Relaxed structures: Rh3Sr on amorphous Al2O3

The learned potential PET-MAD made the oxide and the electrode by melting and quenching. DFT then relaxed the atoms toward forces of 0.1 eV/Å.

A periodic stack of oxide and electrode (Al58O87Rh38Sr12), relaxed in r2SCAN:
195
Lattice="10.5 0 0 0 10.5 0 0 0 26.9253" pbc="T T T"
O 0.91 6.403 0.005
Al 1.61 2.646 0.23
O 8.8 2.103 0.271
O 8.876 8.018 0.398
Al 8.256 9.771 0.395
O 3.276 2.056 0.508
O 9.155 5.531 0.54
O 6.426 6.341 0.55
Al 4.689 0.958 0.579
O 0.321 3.663 0.989
O 0.884 0.947 1.111
Al 0.237 5.374 1.343
Al 5.066 5.453 1.296
O 2.543 8.896 1.346
Al 7.603 7.282 1.426
O 3.361 5.915 1.534
O 6.876 8.864 1.52
O 8.413 0.181 1.994
Al 8.895 1.881 2.007
O 5.596 0.802 2.12
O 7.612 2.976 2.639
O 5.726 4.782 2.746
Al 0.831 0.71 2.815
Al 6.812 10.056 2.803
O 0.886 5.966 2.881
Al 2.221 9.122 2.963
Al 2.653 6.14 3.131
O 7.605 6.553 3.094
Al 6.202 2.053 3.219
O 10.191 1.956 3.305
O 0.446 9.505 3.325
Al 7.605 4.663 3.374
O 2.506 0.358 3.453
O 9.347 4.563 3.936
O 2.747 7.745 3.95
O 3.187 4.781 4.09
O 6.073 8.968 4.127
O 7.041 0.819 4.23
O 5.03 2.75 4.264
Al 5.019 4.578 4.421
Al 10.476 5.836 4.449
Al 6.567 7.268 4.399
Al 10.329 3.049 4.76
O 6.88 4.421 5.005
O 5.169 6.312 4.981
Al 0.086 9.105 5.025
Al 2.539 0.693 5.209
O 1.648 2.251 5.239
O 0.063 7.364 5.308
Al 2.45 3.885 5.454
O 0.774 4.566 5.491
Al 2.708 8.102 5.742
O 1.726 9.617 5.743
Al 5.438 9.762 5.658
O 4.265 0.671 5.789
Al 7.916 0.921 5.789
O 8.99 2.436 5.795
O 9.211 9.943 5.773
O 7.51 7.398 5.872
Al 4.99 2.314 5.998
Al 7.739 3.643 6.347
O 3.983 3.719 6.33
O 4.383 8.506 6.288
O 6.642 2.23 6.675
O 2.815 6.595 6.655
Al 4.606 6.709 6.651
Al 8.181 8.819 6.732
O 6.891 10.082 6.674
Al 7.506 6.442 7.44
O 8.273 4.864 7.484
Sr 0.703 6.123 7.86
O 5.798 6.364 7.851
O 8.573 7.753 8.082
Sr 6.66 1.117 9.576
Sr 2.065 2.366 9.996
Sr 2.901 9.034 10.196
Sr 5.176 5.958 10.315
Sr 8.747 4.43 10.368
Sr 9.313 8.466 10.499
Rh 1.384 5.941 10.984
Rh 9.611 1.704 11.373
Rh 4.99 2.659 11.598
Rh 4.726 0.182 11.783
Rh 7.118 9.672 11.853
Rh 3.314 4.424 12.03
Rh 0.939 10.445 11.985
Rh 0.761 3.792 12.194
Rh 3.273 7.054 12.382
Rh 6.595 4.288 12.54
Rh 7.248 6.911 12.525
Rh 0.937 7.968 12.506
Rh 7.151 1.695 12.731
Rh 9.791 5.998 12.734
Rh 2.851 1.798 12.811
Rh 5.291 8.507 13.031
Rh 8.93 3.431 13.241
Rh 9.128 10.472 13.236
Rh 2.951 9.605 13.371
Rh 0.377 1.742 13.687
Rh 5.11 5.959 13.87
Rh 2.294 5.331 14.123
Rh 5.004 1.27 14.235
Rh 8.987 8.077 14.17
Rh 4.326 3.651 14.5
Rh 7.904 5.44 14.542
Rh 6.959 10.141 14.481
Rh 0.626 9.595 14.57
Rh 10.46 4.606 14.901
Rh 6.814 3.113 15.025
Rh 3.218 7.553 15.024
Rh 0.705 7.07 15.09
Rh 1.934 3.02 15.152
Rh 6.577 7.646 15.161
Rh 2.557 0.684 15.399
Rh 4.651 9.572 15.511
Sr 9.204 1.577 16.027
Rh 6.099 5.329 16.468
Rh 4.804 7.465 17.013
Sr 2.79 5.164 17.058
Sr 8.967 6.68 17.051
Sr 5.214 1.775 17.307
Sr 2.106 9.028 17.413
Al 6.225 5.611 18.9
O 2.054 5.945 19.294
O 9.647 7.31 19.411
O 6.104 1.746 19.739
O 4.865 4.551 19.801
O 6.609 7.188 19.919
Al 0.587 6.513 20.122
O 7.406 4.541 20.178
Al 3.419 5.458 20.294
Al 8.259 7.88 20.404
Al 6.063 3.335 20.605
O 7.818 9.557 20.585
Al 6.665 0.365 20.79
O 10.452 4.962 20.777
Al 5.405 7.912 21.095
Al 8.728 4.993 21.244
O 3.903 6.918 21.189
O 5.171 9.746 21.292
O 1.103 7.351 21.591
O 2.649 4.654 21.769
O 8.802 6.778 21.893
O 4.22 2.001 22.019
O 7.079 1.596 22.051
Al 4.123 0.242 22.422
O 5.891 3.931 22.357
Al 0.576 4.391 22.372
O 9.178 3.743 22.469
O 6.203 7.168 22.526
Al 2.523 6.543 22.553
O 2.482 0.062 22.84
Al 3.12 3.175 22.827
Al 10.256 7.197 23.022
Al 8.31 2.312 23.105
O 1.357 2.967 23.111
Al 5.667 5.517 23.065
Al 5.619 2.231 23.366
O 0.895 5.816 23.415
O 2.859 7.999 23.606
O 0.068 8.961 23.561
O 4.042 5.841 23.676
O 5.228 0.45 23.836
O 9.582 1.206 23.753
Al 1.791 9.366 23.815
Al 7.259 7.555 24.013
O 7.693 9.311 24.051
O 4.152 3.047 24.307
Al 9.278 9.99 24.302
Al 0.29 2.411 24.411
O 7.116 2.395 24.397
O 6.697 5.816 24.497
O 9.112 7.051 24.624
Al 4.188 7.344 24.555
O 5.675 8.197 24.878
O 9.959 3.709 25.145
Al 5.989 9.942 25.092
O 1.87 9.548 25.642
O 1.185 1.67 25.685
Al 4.05 3.202 26.098
Al 6.493 5.21 26.089
O 3.445 7.247 26.138
O 9.667 10.079 26.069
Al 7.221 2.104 26.167
O 7.13 0.208 26.257
O 2.436 4.113 26.332
Al 9.73 6.855 26.275
Al 0.76 0.154 26.473
O 5.503 2.174 26.548
O 7.483 3.903 26.455
O 4.543 10.007 26.5
O 4.849 4.737 26.605
Al 9.241 3.794 26.698
Al 3.173 8.925 26.704
Al 2.602 5.819 26.751

A periodic stack of oxide and electrode (Al58O87Rh38Sr12), relaxed in r2SCAN:
195
Lattice="10.5 0 0 0 10.5 0 0 0 26.3113" pbc="T T T"
O 2.42 1.455 0.11
O 7.301 2.517 0.112
Al 8.439 1.232 0.563
O 7.092 7.507 0.566
Al 2.415 7.642 0.922
O 2.438 9.443 0.861
Al 0.6 9.559 1.009
O 0.456 3.055 1.071
O 5.29 3.52 1.067
Al 7.116 4.126 1.072
O 4.35 7.703 1.078
Al 1.651 4.488 1.299
Al 2.585 0.577 1.59
O 0.612 7.94 1.669
O 2.445 6.15 1.864
O 8.774 0.718 2.145
O 0.121 5.148 2.141
O 0.939 0.341 2.23
O 6.67 5.473 2.263
Al 7.392 7.065 2.337
O 8.136 3.619 2.433
Al 9.884 3.568 2.352
Al 4.334 3.084 2.505
O 2.793 3.857 2.515
O 3.867 1.26 2.711
Al 4.599 7.736 2.839
Al 0.192 6.727 2.875
O 8.941 7.1 3.23
O 6.304 8.181 3.185
Al 10.065 0.789 3.288
Al 2.737 5.387 3.581
O 3.807 9.078 3.736
O 10.213 2.536 3.753
Al 6.972 4.319 3.813
O 5.26 3.556 3.942
O 4.25 6.351 3.911
Al 4.342 0.26 4.108
O 1.369 6.423 4.212
O 6.092 0.188 4.608
O 9.995 10.219 4.598
Al 6.526 8.943 4.809
O 9.415 5.004 4.927
O 6.979 5.892 4.854
O 7.63 2.986 4.957
O 2.699 4.18 4.968
Al 8.689 6.624 5.037
Al 9.374 3.307 5.141
Al 5.322 6.285 5.394
Al 6.752 1.6 5.622
O 7.974 8.435 5.585
Al 3.549 8.783 5.612
O 3.545 0.092 5.698
Al 4.226 3.617 5.794
O 5.233 8.076 5.754
O 10.118 7.431 5.929
Al 9.639 9.166 5.88
Al 1.195 6.615 6.013
Al 1.543 3.618 6.224
O 5.226 2.174 6.32
O 10.446 2.651 6.414
O 2.446 7.79 6.441
O 4.869 5.067 6.494
O 7.832 1.134 6.894
O 2.867 2.667 6.916
O 1.207 5.149 7.01
Al 3.869 1.156 7.208
O 9.949 10.028 7.387
Al 9.54 1.318 7.492
Sr 7.816 9.527 8.806
Sr 6.502 2.575 8.866
Rh 4.632 0.194 9.302
Sr 1.157 3.922 9.297
Sr 3.932 7.877 9.427
Sr 1.081 10.304 9.568
Rh 9.283 1.771 9.872
Rh 3.6 2.167 10.393
Rh 9.266 4.046 10.928
Rh 6.214 10.374 11.332
Rh 8.914 10.293 11.564
Rh 3.528 10.325 11.684
Rh 7.561 2.095 11.889
Rh 0.224 5.707 11.937
Sr 6.813 5.322 11.995
Rh 2.243 7.964 12.127
Rh 10.394 2.088 12.201
Rh 10.166 8.098 12.158
Sr 3.381 4.964 12.26
Rh 7.463 8.316 12.311
Rh 4.939 8.245 12.44
Rh 5.017 1.91 12.458
Rh 0.967 10.248 12.609
Rh 2.439 1.991 12.753
Rh 8.898 3.818 13.524
Rh 0.954 3.939 13.627
Rh 8.966 6.539 13.823
Rh 8.637 1.197 13.989
Rh 3.163 9.46 14.005
Rh 8.96 9.2 14.136
Rh 6.533 2.911 14.226
Rh 1.069 6.874 14.316
Rh 3.72 7.072 14.444
Rh 6.478 7.076 14.37
Rh 0.76 1.383 14.592
Rh 3.898 2.69 14.753
Sr 5.982 10.297 14.832
Rh 5.112 4.993 14.999
Rh 2.607 4.945 15.232
Rh 0.869 9.203 15.174
Rh 7.693 5.011 15.546
Rh 10.343 4.996 15.643
Rh 3.034 0.645 15.865
Rh 8.982 2.755 15.89
Rh 9.554 0.214 16.139
Sr 8.782 7.633 16.794
Sr 2.535 7.859 17.151
Sr 1.296 2.776 17.282
Sr 5.965 3.299 17.429
Rh 8.892 4.326 17.854
Al 3.749 0.24 18.313
O 4.782 1.642 19.043
O 7.7 0.904 19.149
O 8.15 8.4 19.084
O 2.397 9.901 19.09
O 10.181 0.83 19.463
Al 9.034 2.276 19.452
O 2.359 2.6 19.491
O 10.263 3.666 19.458
O 4.988 4.284 19.592
O 5.124 9.785 19.651
Al 8.849 9.978 19.668
Al 6.103 0.748 19.871
Al 3.985 2.909 20.03
Al 1.019 10.301 20.046
O 5.794 7.137 20.247
Al 7.641 7.183 20.209
Al 1.258 3.648 20.36
O 10.368 9.009 20.477
Al 5.762 5.4 20.621
O 7.561 5.351 20.57
O 2.331 4.936 20.848
Al 4.941 8.568 20.873
O 8.574 2.642 21.277
O 6.247 1.503 21.429
O 8.329 10.157 21.386
O 1.469 0.149 21.782
O 4.072 2.968 21.84
Al 8.48 4.36 21.763
O 8.276 7.539 21.804
O 3.478 8.605 21.933
O 0.913 2.945 21.978
Al 3.447 4.624 22.123
Al 9.507 8.86 22.078
Al 7.96 1.17 22.261
O 5.07 5.407 22.296
O 5.851 8.879 22.391
O 9.87 5.038 22.641
Al 1.978 9.191 22.658
Al 0.718 1.406 22.779
Al 5.311 2.022 22.871
Al 7.244 8.115 23.124
O 0.527 8.288 23.077
Al 0.816 4.219 23.196
O 9.612 0.856 23.266
O 7.571 4.47 23.34
O 4.29 0.681 23.401
Al 4.415 9.378 23.405
O 2.401 5.005 23.502
O 6.85 1.161 23.734
O 8.583 9.029 23.778
Al 5.93 5.134 23.904
O 1.685 1.691 24.198
O 2.76 9.543 24.225
O 5.311 3.406 24.29
O 6.852 6.831 24.3
Al 9.057 4.745 24.41
O 10.461 3.675 24.671
Al 0.427 7.719 24.791
Al 9.297 10.36 24.815
Al 3.116 0.778 24.869
O 5.434 9.011 24.913
O 9.624 6.507 24.962
Al 6.281 0.113 25.071
Al 2.917 5.558 25.122
O 4.662 6.042 25.111
O 1.952 7.051 25.532
Al 8.033 6.719 25.649
O 10.455 9.185 25.684
O 4.922 1.013 25.809
Al 0.863 2.386 25.772
O 9.95 1.19 25.904
Al 5.585 2.624 25.88
O 7.792 10.383 25.898
O 2.303 4.25 26.025
O 7.893 4.984 25.96
Al 5.415 7.522 25.957

A periodic stack of oxide and electrode (Al58O87Rh38Sr12), relaxed in r2SCAN:
195
Lattice="10.5 0 0 0 10.5 0 0 0 26.496" pbc="T T T"
O 8.551 8.242 0.232
O 6.421 10.461 0.442
O 0.982 0.952 0.55
O 8.518 1.937 0.686
O 5.94 7.312 0.717
Al 6.803 5.791 0.845
Al 9.719 7.079 0.949
Al 6.899 8.769 0.888
Al 2.641 1.233 1.301
Al 10.057 1.589 1.396
Al 3.848 6.069 1.395
O 5.304 4.89 1.478
Al 2.237 8.665 1.649
Al 7.393 0.814 1.843
O 8.296 6.262 1.865
O 0.757 7.599 1.873
O 3.364 2.62 2.128
O 6.287 2.059 2.363
Al 5.107 3.286 2.395
O 2.586 5.18 2.448
O 3.512 7.61 2.421
O 2.523 10.305 2.413
O 7.138 9.482 2.543
O 9.167 0.573 2.636
O 0.313 2.506 2.76
Al 1.39 6.336 3.094
O 10.373 5.485 3.301
Al 2.754 3.554 3.521
Al 8.681 5.967 3.534
Al 10.233 1.072 3.925
Al 10.272 3.786 4.026
O 4.486 3.978 3.956
Al 2.54 0.127 4.167
Al 7.102 8.867 4.167
Al 3.849 7.653 4.273
O 8.474 4.431 4.42
O 1.946 7.226 4.52
O 8.346 7.454 4.461
O 5.718 7.841 4.54
O 2.993 1.757 4.615
O 1.477 4.068 4.672
O 0.83 10.43 4.761
O 3.561 9.379 4.851
O 9.93 2.319 5.07
O 7.123 10.186 5.484
Al 4.725 4.615 5.576
O 4.142 6.336 5.57
O 5.652 2.378 5.989
Al 3.949 2.001 6.109
Al 7.909 4.401 6.141
O 6.28 5.208 6.24
Al 5.697 7.043 6.234
Al 8.805 7.207 6.191
Al 1.425 7.296 6.245
O 10.273 8.117 6.331
Al 1.765 4.23 6.421
Al 6.989 1.393 6.463
O 3.492 3.71 6.543
Al 0.456 9.775 6.472
Al 3.593 9.517 6.655
Al 9.94 2.192 6.841
O 8.927 5.621 6.849
O 8.169 2.733 6.851
O 1.983 8.89 6.901
O 7.335 7.795 6.974
O 1.567 5.818 7.068
O 5.025 8.602 7.084
Al 6.619 9.404 7.061
O 9.994 0.486 7.243
O 3.758 0.645 7.165
O 0.716 3.218 7.354
O 6.819 0.384 7.947
Sr 5.504 3.986 9.369
Sr 1.325 4.691 9.451
Sr 8.336 6.664 9.576
Sr 4.719 0.206 9.706
Sr 8.84 0.448 9.794
Rh 4.722 6.91 10.226
Rh 1.681 1.427 10.334
Rh 1.818 9.226 10.635
Rh 8.342 3.882 11.227
Rh 2.028 6.806 11.349
Rh 3.504 2.823 11.546
Rh 0.137 2.868 11.639
Rh 10.146 8.042 11.563
Rh 6.459 5.655 11.714
Rh 6.505 8.249 11.658
Rh 3.959 5.24 11.841
Rh 4 8.666 11.876
Rh 0.254 0.101 12.046
Rh 10.212 5.475 12.08
Rh 2.884 0.364 12.209
Rh 6.103 2.872 12.175
Rh 6.139 0.26 12.478
Rh 8.377 1.666 12.497
Rh 8.517 9.603 12.796
Rh 1.861 4.382 12.865
Rh 8.357 6.959 13.083
Rh 7.662 4.423 13.64
Rh 4.771 7.018 13.689
Rh 4.298 1.834 13.794
Rh 1.609 1.963 13.8
Sr 1.583 7.887 13.96
Rh 9.985 3.434 14.091
Rh 5.14 4.388 14.076
Rh 6.504 8.793 14.203
Rh 4.16 9.814 14.261
Rh 9.963 0.709 14.388
Rh 1.891 0.063 15.337
Sr 7.032 1.592 15.274
Rh 3.096 3.486 15.344
Rh 1.178 5.155 15.338
Rh 9.263 5.562 15.312
Rh 6.636 6.261 15.271
Rh 3.592 5.943 15.551
Sr 9.032 8.628 15.825
Rh 3.813 1.27 16.217
Sr 0.383 2.386 16.909
Sr 5.115 8.678 16.931
Rh 8.16 6.053 17.422
Sr 5.463 4.69 17.595
Sr 1.118 6.482 18.045
O 9.047 1.324 18.244
Al 8.438 10.163 18.706
Al 8.132 2.18 19.449
O 6.725 3.242 19.387
O 6.823 6.031 19.52
O 2.361 9.222 19.507
O 10.004 9.433 19.569
Al 8.398 5.166 19.847
O 3.158 6.33 19.768
O 4.739 1.082 19.934
O 9.857 6.336 19.949
O 5.188 8.607 19.906
O 7.424 0.601 20.045
O 1.34 1.541 19.977
Al 1.021 10.162 20.08
O 9.306 3.349 20.182
O 3.7 3.397 20.224
Al 3.425 8.051 20.191
Al 3.103 1.657 20.34
Al 5.415 2.704 20.346
Al 6.515 7.463 20.439
Al 5.894 10.269 20.449
Al 9.546 8.01 20.583
Al 2.947 4.942 20.837
O 7.893 8.402 20.823
Al 0.388 2.924 20.862
O 1.182 4.555 21.058
O 8.442 5.456 21.753
O 0.978 9.962 21.843
Al 10.291 5.727 21.858
O 3.111 7.903 21.931
O 0.142 7.506 21.988
O 3.107 1.19 22.069
O 5.604 2.645 22.087
O 5.986 7.103 22.131
O 5.532 10.25 22.169
O 3.887 5.202 22.378
O 0.503 2.289 22.508
Al 4.331 6.911 22.799
Al 1.514 8.384 22.781
Al 1.598 0.73 22.909
Al 4.705 1.262 22.944
Al 7.316 6.142 22.973
Al 5.042 3.978 23.176
O 0.002 5.022 23.535
O 6.248 5.027 23.738
Al 5.721 9.35 23.723
O 4.041 2.772 23.974
Al 0.359 3.281 24.024
O 2.154 9.62 24.008
O 8.486 6.749 24.225
O 1.901 7.084 24.157
O 4.538 8.009 24.214
O 7.265 9.133 24.345
O 4.958 0.289 24.442
O 1.464 1.461 24.584
Al 8.727 8.493 24.917
O 9.348 3.387 24.954
Al 9.214 5.274 24.995
O 10.192 9.44 24.969
O 1.763 3.972 25.129
Al 2.995 8.129 25.132
Al 2.821 2.524 25.162
Al 1.588 5.778 25.352
Al 1.133 10.268 25.48
O 6.356 2.464 25.562
Al 5.447 1.072 25.931
Al 7.895 3.061 25.953
O 10.44 6.042 26.137
O 7.804 4.855 26.214
O 2.986 6.473 26.347
O 3.666 1.492 26.374
O 2.326 9.153 26.457

A periodic stack of oxide and electrode (Al58O87Rh38Sr12), relaxed in r2SCAN:
195
Lattice="10.5 0 0 0 10.5 0 0 0 26.1357" pbc="T T T"
Al 4.329 2.16 0.025
O 8.823 5.959 0.073
O 8.205 0.399 0.309
Al 4.801 5.307 0.541
O 7.976 2.824 0.705
Al 7.6 7.222 0.732
O 5.239 3.524 0.788
O 5.85 6.653 0.873
O 3.141 5.552 1.123
O 3.725 8.603 1.208
O 4.459 0.847 1.257
O 0.638 6.613 1.361
Al 2.832 10.303 1.403
Al 0.627 2.366 1.46
O 1.368 3.918 1.499
Al 2.163 7.656 1.458
O 6.897 8.759 1.687
Al 6.724 3.354 1.827
Al 8.303 1.186 1.876
O 2.038 1.376 2.035
Al 5.268 8.112 2.097
O 1.507 9.263 2.196
O 8.516 7.136 2.274
O 9.772 2.087 2.511
O 6.733 1.712 2.63
Al 2.03 5.174 2.617
Al 10.064 6.523 2.789
Al 5.256 0.801 2.861
O 6.665 4.66 2.897
O 8.9 10.374 2.949
Al 8.158 8.775 3.02
O 2.542 6.872 3.072
O 5.119 9.608 3.291
Al 2.62 2.294 3.47
O 3.068 4.03 3.59
O 0.498 5.332 3.724
O 5.179 7.052 3.703
O 10.052 7.923 3.935
Al 0.926 9.059 3.909
Al 10.025 1.098 3.969
O 4.162 1.598 4.003
Al 6.452 5.722 4.253
O 1.201 1.942 4.442
Al 3.486 7.312 4.548
O 7.49 8.701 4.691
O 2.377 8.721 4.788
Al 5.786 9.2 4.889
O 0.125 10.242 4.959
O 7.916 6.188 5.083
O 8.886 1.646 5.248
Al 3.748 4.414 5.228
O 5.444 4.854 5.521
Al 0.895 5.409 5.478
Al 9.009 7.503 5.451
O 5.93 0.34 5.593
O 2.736 5.859 5.555
Al 4.44 1.518 5.867
O 4.514 8.43 5.929
O 3.219 2.972 6.074
Al 1.69 2.019 6.178
O 0.58 3.829 6.208
Al 7.226 1.571 6.255
O 10.459 6.639 6.268
O 2.983 0.555 6.409
Al 2.908 9.278 6.39
Al 9.612 0.082 6.506
Al 9.63 2.885 6.473
O 5.723 2.469 6.664
O 9.381 8.796 6.752
O 7.993 3.286 6.881
O 0.199 1.482 7.091
Al 6.346 4.137 7.112
O 8.092 0.544 7.4
O 1.887 8.375 7.455
Al 0.205 7.829 7.67
Sr 6.993 8.896 7.943
Sr 3.13 6.488 8.732
Rh 6.558 5.013 9.398
Sr 7.713 2.04 9.673
Rh 9.644 7.208 9.715
Rh 4.645 3.509 10.23
Rh 9.055 4.858 10.217
Rh 4.465 0.995 10.51
Rh 7.154 7.518 10.451
Sr 1.088 2.416 10.583
Rh 4.323 8.748 10.554
Rh 9.059 9.506 10.559
Rh 1.125 8.518 10.669
Rh 6.506 9.984 10.841
Rh 0.857 5.967 11.022
Rh 4.907 6.127 11.074
Rh 2.833 4.716 11.84
Rh 7.401 5.271 11.972
Rh 2.859 10.175 12.041
Rh 2.885 7.393 12.196
Rh 0.228 10.433 12.239
Rh 8.28 0.437 12.528
Rh 5.871 1.352 12.531
Rh 3.364 2.234 12.588
Rh 5.371 3.849 12.554
Rh 9.949 4.491 12.616
Sr 9.248 7.59 12.894
Sr 5.938 8.205 13.112
Rh 10.057 2.162 13.509
Rh 7.657 2.907 13.457
Rh 1.608 3.642 13.841
Rh 1.362 8.872 13.846
Rh 1.287 6.197 13.873
Rh 1.732 1.013 14.047
Rh 3.924 5.524 14.05
Rh 4.301 0.15 14.153
Rh 6.554 5.202 14.332
Rh 9.667 10.204 14.635
Rh 6.951 0.346 14.72
Rh 3.498 8.122 14.789
Sr 4.896 2.798 15.448
Sr 9.217 4.901 15.692
Rh 10.438 7.877 15.745
Rh 5.438 6.822 15.766
Rh 7.895 8.393 15.846
Rh 5.458 9.283 15.959
Sr 2.342 6.121 16.662
Sr 2.197 10.072 16.737
Sr 8.131 0.12 17.796
Al 9.298 7.632 17.884
Sr 6.493 6.512 18.224
O 9.016 5.874 18.266
O 2.718 0.836 19.176
O 10.341 0.763 19.173
O 8.405 8.412 19.338
O 1.429 8.703 19.477
O 7.831 2.063 19.579
Al 1.268 10.415 19.71
Al 9.128 5.13 19.812
O 10.163 3.653 19.992
Al 9.503 1.982 20.056
O 4.936 3.155 20.066
O 7.364 4.692 20.146
Al 3.509 2.004 20.163
Al 6.683 3.065 20.414
O 0.809 6.081 20.365
O 6.113 7.43 20.45
O 2.568 3.475 20.584
Al 1.965 7.496 20.674
Al 1.11 4.392 20.764
Al 7.458 8.63 20.839
O 3.369 6.098 20.88
Al 4.078 4.453 21.141
O 3.539 8.559 21.088
O 8.952 6.036 21.345
Al 7.154 6.104 21.437
O 7.25 10.215 21.408
O 1.508 0.167 21.482
Al 4.642 7.216 21.516
O 4.042 1.119 21.703
O 9.474 1.457 21.803
O 5.579 5.37 21.813
Al 3.171 10.071 21.841
O 6.586 2.345 22.129
Al 10.439 6.335 22.303
Al 7.795 1.019 22.351
O 0.642 4.646 22.428
O 1.115 7.726 22.408
O 7.408 7.678 22.453
Al 0.411 0.871 22.657
O 4.218 3.745 22.831
Al 4.935 2.154 22.883
O 4.848 7.145 23.333
O 3.106 9.523 23.509
O 1.054 2.233 23.596
Al 5.026 5.298 23.629
Al 0.303 3.827 23.922
O 9.739 6.241 23.948
Al 1.48 8.712 23.926
Al 6.48 7.683 23.982
O 0.61 10.298 24.037
O 8.018 0.816 24.1
O 6.749 5.653 24.233
O 9.072 3.552 24.404
O 4.773 1.415 24.529
O 5.77 9.438 24.627
Al 8.414 5.244 24.657
Al 4.173 10.162 24.753
Al 1.472 1.245 25.08
O 4.082 5.006 25.095
O 0.999 4.867 25.176
Al 7.424 9.941 25.231
O 7.718 8.171 25.272
O 1.303 7.758 25.384
Al 8.739 1.976 25.459
O 2.689 2.643 25.725
Al 0.107 6.417 25.673
O 2.677 0.051 25.754
O 0.044 1.795 26.016
Al 2.407 4.381 26.072
